Relaxed structures: P42/mnm TaO2(100) on F-43m BN(111)B

3 cells of TaO2(100) on 8 of BN(111)B, with [010] along [10-1]; the film is strained by +3.3% and +3.2% in the plane and −4.8% along its normal. The learned potential PET-MAD placed the film on the substrate, for up to three pairs of terminations. DFT then relaxed up to 6 Å on each side of the interface, with the rest of the substrate held and the rest of the film rigid, and the same atoms of each slab alone.

The strained slab of P42/mnm TaO2(100) alone (30 O and 15 Ta atoms), relaxed in r2SCAN+rVV10:
45
Lattice="5.1061 0 0 0 8.8441 0 0 0 25.6" pbc="T T F"
O 3.536 4.652 6.748
O 2.965 1.67 7.179
O 2.966 7.636 7.178
Ta 3.598 3.308 8.145
Ta 3.601 5.997 8.143
Ta 3.395 0.231 8.291
O 4.704 1.704 9.006
O 4.87 4.651 8.97
O 4.705 7.602 9.004
O 2.121 3.162 9.39
O 2.125 6.145 9.386
O 1.973 0.232 9.539
Ta 0.987 1.866 10.532
Ta 1.074 4.66 10.505
Ta 0.99 7.439 10.529
O 0.019 0.232 11.435
O 5.027 3.204 11.539
O 5.025 6.106 11.542
O 2.497 1.681 11.822
O 2.58 4.652 11.815
O 2.501 7.627 11.821
Ta 3.537 0.232 12.876
Ta 3.537 3.18 12.876
Ta 3.537 6.128 12.876
O 4.55 1.706 13.954
O 4.55 4.654 13.954
O 4.55 7.602 13.954
O 2.054 0.227 14.236
O 2.054 3.175 14.236
O 2.054 6.123 14.236
Ta 0.957 1.702 15.227
Ta 0.957 4.65 15.227
Ta 0.957 7.598 15.227
O 5.026 0.229 16.342
O 5.026 3.177 16.342
O 5.026 6.125 16.342
O 2.341 1.71 16.738
O 2.341 4.658 16.738
O 2.341 7.606 16.738
Ta 3.535 0.238 17.53
Ta 3.535 3.187 17.53
Ta 3.535 6.135 17.53
O 3.867 1.71 18.751
O 3.867 4.658 18.751
O 3.867 7.606 18.751
